Relaxed structures from a DFT study of CH3CH adsorbed on Si/Ti-terminated Ti5Si3(0001)

They can include metastable forms and reference structures, such as a clean host or a free molecule. Learned potentials proposed many of the starting structures, and made any amorphous part.

A slab (C2H4Si36Ti54, net moment 2.8 μB), relaxed in rev-vdW-DF2 with the first 48 atoms held:
96
Lattice="12.894 0 0 -6.447 11.1665 0 0 0 25" pbc="T T F"
Si 6.447 0.807 6
Si 2.525 1.458 6
Si 10.369 1.458 6
Ti 0 1.858 6
Ti 4.838 2.793 6
Ti 8.056 2.793 6
Si 0 4.529 6
Si 3.922 5.18 6
Si 8.972 5.18 6
Ti 6.447 5.58 6
Ti -1.609 6.515 6
Ti 1.609 6.515 6
Si 6.447 8.251 6
Si -2.525 8.902 6
Si 2.525 8.902 6
Ti 0 9.303 6
Ti -4.838 10.237 6
Ti 4.838 10.237 6
Ti 4.298 0 7.276
Ti 8.596 0 7.276
Ti -2.149 3.722 7.276
Ti 2.149 3.722 7.276
Ti -4.298 7.444 7.276
Ti 4.298 7.444 7.276
Ti 1.609 0.929 8.552
Ti 11.285 0.929 8.552
Ti 6.447 1.864 8.552
Si 3.922 2.264 8.552
Si 8.972 2.264 8.552
Si 0 2.915 8.552
Ti 4.838 4.651 8.552
Ti 8.056 4.651 8.552
Ti 0 5.586 8.552
Si -2.525 5.987 8.552
Si 2.525 5.987 8.552
Si 6.447 6.637 8.552
Ti -1.609 8.373 8.552
Ti 1.609 8.373 8.552
Ti 6.447 9.308 8.552
Si -3.922 9.709 8.552
Si 3.922 9.709 8.552
Si 0 10.36 8.552
Ti 4.298 0 9.829
Ti 8.596 0 9.829
Ti -2.149 3.722 9.829
Ti 2.149 3.722 9.829
Ti -4.298 7.444 9.829
Ti 4.298 7.444 9.829
Ti 0.003 1.831 11.027
Ti -4.88 10.263 11.033
Ti 4.88 10.26 11.037
Si 6.446 0.779 11.081
Si 2.55 1.472 11.124
Si 10.338 1.478 11.091
Ti 4.865 2.807 11.087
Ti 8.023 2.809 11.083
Si 0.002 4.482 11.128
Si 3.899 5.193 11.084
Si 8.991 5.188 11.07
Ti 6.448 5.542 11.087
Ti -1.587 6.529 11.09
Ti 1.586 6.532 11.077
Si 6.449 8.215 11.118
Si -2.57 8.929 11.123
Si 2.58 8.931 11.145
Ti 0.003 9.271 11.082
Ti 4.325 0.034 12.538
Ti 8.565 0.048 12.542
Ti 2.199 3.719 12.54
Ti 10.69 3.743 12.539
Ti 8.59 7.38 12.531
Ti 4.336 7.393 12.55
Ti 11.411 0.87 13.438
Ti 1.507 0.866 13.503
Ti 6.453 1.846 13.469
Si -0.006 2.977 13.519
Ti 8.08 4.648 13.467
Ti 4.821 4.654 13.472
Ti 0.004 5.62 13.475
Ti 1.561 8.342 13.472
Ti -1.586 8.362 13.469
Ti 6.453 9.357 13.534
Si -3.897 9.682 13.514
Si 3.833 9.659 13.497
Si 3.951 2.274 13.707
Si 8.958 2.276 13.714
Si -2.484 6.008 13.722
Si 2.5 5.998 13.693
Si 6.46 6.583 13.719
Si 0 10.324 13.699
C 6.168 11.046 14.819
H 11.88 0.576 15.328
H 6.976 9.088 15.537
C 6.626 10.101 15.914
H -5.378 10.46 16.456
H 5.824 9.887 16.638

A slab (C2H4Si36Ti54, net moment 1.5 μB), relaxed in rev-vdW-DF2 with the first 48 atoms held:
96
Lattice="12.894 0 0 -6.447 11.1665 0 0 0 25" pbc="T T F"
Si 6.447 0.807 6
Si 2.525 1.458 6
Si 10.369 1.458 6
Ti 0 1.858 6
Ti 4.838 2.793 6
Ti 8.056 2.793 6
Si 0 4.529 6
Si 3.922 5.18 6
Si 8.972 5.18 6
Ti 6.447 5.58 6
Ti -1.609 6.515 6
Ti 1.609 6.515 6
Si 6.447 8.251 6
Si -2.525 8.902 6
Si 2.525 8.902 6
Ti 0 9.303 6
Ti -4.838 10.237 6
Ti 4.838 10.237 6
Ti 4.298 0 7.276
Ti 8.596 0 7.276
Ti -2.149 3.722 7.276
Ti 2.149 3.722 7.276
Ti -4.298 7.444 7.276
Ti 4.298 7.444 7.276
Ti 1.609 0.929 8.552
Ti 11.285 0.929 8.552
Ti 6.447 1.864 8.552
Si 3.922 2.264 8.552
Si 8.972 2.264 8.552
Si 0 2.915 8.552
Ti 4.838 4.651 8.552
Ti 8.056 4.651 8.552
Ti 0 5.586 8.552
Si -2.525 5.987 8.552
Si 2.525 5.987 8.552
Si 6.447 6.637 8.552
Ti -1.609 8.373 8.552
Ti 1.609 8.373 8.552
Ti 6.447 9.308 8.552
Si -3.922 9.709 8.552
Si 3.922 9.709 8.552
Si 0 10.36 8.552
Ti 4.298 0 9.829
Ti 8.596 0 9.829
Ti -2.149 3.722 9.829
Ti 2.149 3.722 9.829
Ti -4.298 7.444 9.829
Ti 4.298 7.444 9.829
Ti 1.584 6.531 11.048
Si 6.444 0.764 11.105
Si 2.547 1.472 11.081
Si 10.336 1.475 11.092
Ti -0.004 1.823 11.079
Ti 4.864 2.808 11.09
Ti 8.024 2.803 11.079
Si 0.005 4.487 11.085
Si 3.884 5.199 11.106
Si 8.996 5.195 11.098
Ti 6.438 5.549 11.079
Ti -1.574 6.531 11.085
Si 6.446 8.215 11.094
Si -2.555 8.924 11.104
Si 2.553 8.918 11.105
Ti 0.001 9.267 11.057
Ti -4.87 10.253 11.078
Ti 4.864 10.253 11.082
Ti 4.269 0.02 12.534
Ti 2.15 3.688 12.534
Ti 10.745 3.719 12.532
Ti -4.295 7.451 12.543
Ti 4.294 7.458 12.541
Ti 2.16 11.159 12.54
Ti 8.014 4.629 13.446
Ti 1.606 0.939 13.462
Ti 11.266 0.935 13.468
Ti 6.445 1.867 13.473
Ti 4.841 4.65 13.473
Ti -0.009 5.629 13.453
Ti 1.542 8.336 13.467
Ti -1.612 8.376 13.51
Ti 6.436 9.296 13.467
Si 2.513 5.972 13.612
Si -0.015 10.356 13.614
Si 3.955 2.286 13.704
Si 8.94 2.279 13.674
Si -0.006 2.889 13.67
Si -2.533 5.976 13.651
Si 6.443 6.609 13.674
Si -3.969 9.736 13.667
Si 3.936 9.719 13.685
C -0.985 6.864 14.864
H -0.358 6.084 15.384
H -2.018 8.715 15.563
C -1.524 7.775 15.952
H -2.317 7.295 16.548
H -0.721 8.129 16.616

A slab (C2H4Si36Ti54, net moment 2.8 μB), relaxed in rev-vdW-DF2 with the first 48 atoms held:
96
Lattice="12.894 0 0 -6.447 11.1665 0 0 0 25" pbc="T T F"
Si 6.447 0.807 6
Si 2.525 1.458 6
Si 10.369 1.458 6
Ti 0 1.858 6
Ti 4.838 2.793 6
Ti 8.056 2.793 6
Si 0 4.529 6
Si 3.922 5.18 6
Si 8.972 5.18 6
Ti 6.447 5.58 6
Ti -1.609 6.515 6
Ti 1.609 6.515 6
Si 6.447 8.251 6
Si -2.525 8.902 6
Si 2.525 8.902 6
Ti 0 9.303 6
Ti -4.838 10.237 6
Ti 4.838 10.237 6
Ti 4.298 0 7.276
Ti 8.596 0 7.276
Ti -2.149 3.722 7.276
Ti 2.149 3.722 7.276
Ti -4.298 7.444 7.276
Ti 4.298 7.444 7.276
Ti 1.609 0.929 8.552
Ti 11.285 0.929 8.552
Ti 6.447 1.864 8.552
Si 3.922 2.264 8.552
Si 8.972 2.264 8.552
Si 0 2.915 8.552
Ti 4.838 4.651 8.552
Ti 8.056 4.651 8.552
Ti 0 5.586 8.552
Si -2.525 5.987 8.552
Si 2.525 5.987 8.552
Si 6.447 6.637 8.552
Ti -1.609 8.373 8.552
Ti 1.609 8.373 8.552
Ti 6.447 9.308 8.552
Si -3.922 9.709 8.552
Si 3.922 9.709 8.552
Si 0 10.36 8.552
Ti 4.298 0 9.829
Ti 8.596 0 9.829
Ti -2.149 3.722 9.829
Ti 2.149 3.722 9.829
Ti -4.298 7.444 9.829
Ti 4.298 7.444 9.829
Ti -0.001 1.809 11.038
Ti -4.863 10.248 11.027
Ti 4.88 10.261 11.035
Si 6.444 0.786 11.071
Si 2.558 1.474 11.089
Si 10.336 1.475 11.118
Ti 4.867 2.814 11.084
Ti 8.021 2.812 11.085
Si -0.003 4.467 11.146
Si 3.897 5.196 11.082
Si 8.993 5.194 11.083
Ti 6.445 5.551 11.086
Ti -1.583 6.528 11.079
Ti 1.58 6.528 11.079
Si 6.447 8.222 11.122
Si -2.566 8.925 11.127
Si 2.57 8.928 11.122
Ti 0 9.276 11.09
Ti 4.342 0.039 12.539
Ti 8.543 0.035 12.532
Ti 2.205 3.721 12.542
Ti 4.317 7.408 12.538
Ti 8.57 7.405 12.54
Ti 10.682 3.718 12.55
Ti 1.497 0.854 13.439
Ti 11.32 0.902 13.532
Ti 6.433 1.845 13.467
Si 0 3.018 13.499
Ti 4.821 4.657 13.47
Ti 8.066 4.664 13.471
Ti -0.002 5.646 13.47
Ti -1.584 8.354 13.476
Ti 1.588 8.359 13.469
Ti 6.443 9.432 13.498
Si -3.868 9.686 13.523
Si 3.887 9.702 13.52
Si 3.941 2.272 13.717
Si 8.919 2.28 13.716
Si -2.502 6.003 13.695
Si 2.497 6.004 13.693
Si 6.442 6.61 13.706
Si -0.003 10.315 13.721
C 0.031 0.334 14.823
H 1.006 0.601 15.334
H 10.823 0.599 15.54
C 11.879 0.411 15.918
H 5.311 10.633 16.473
H 12.086 1.224 16.632
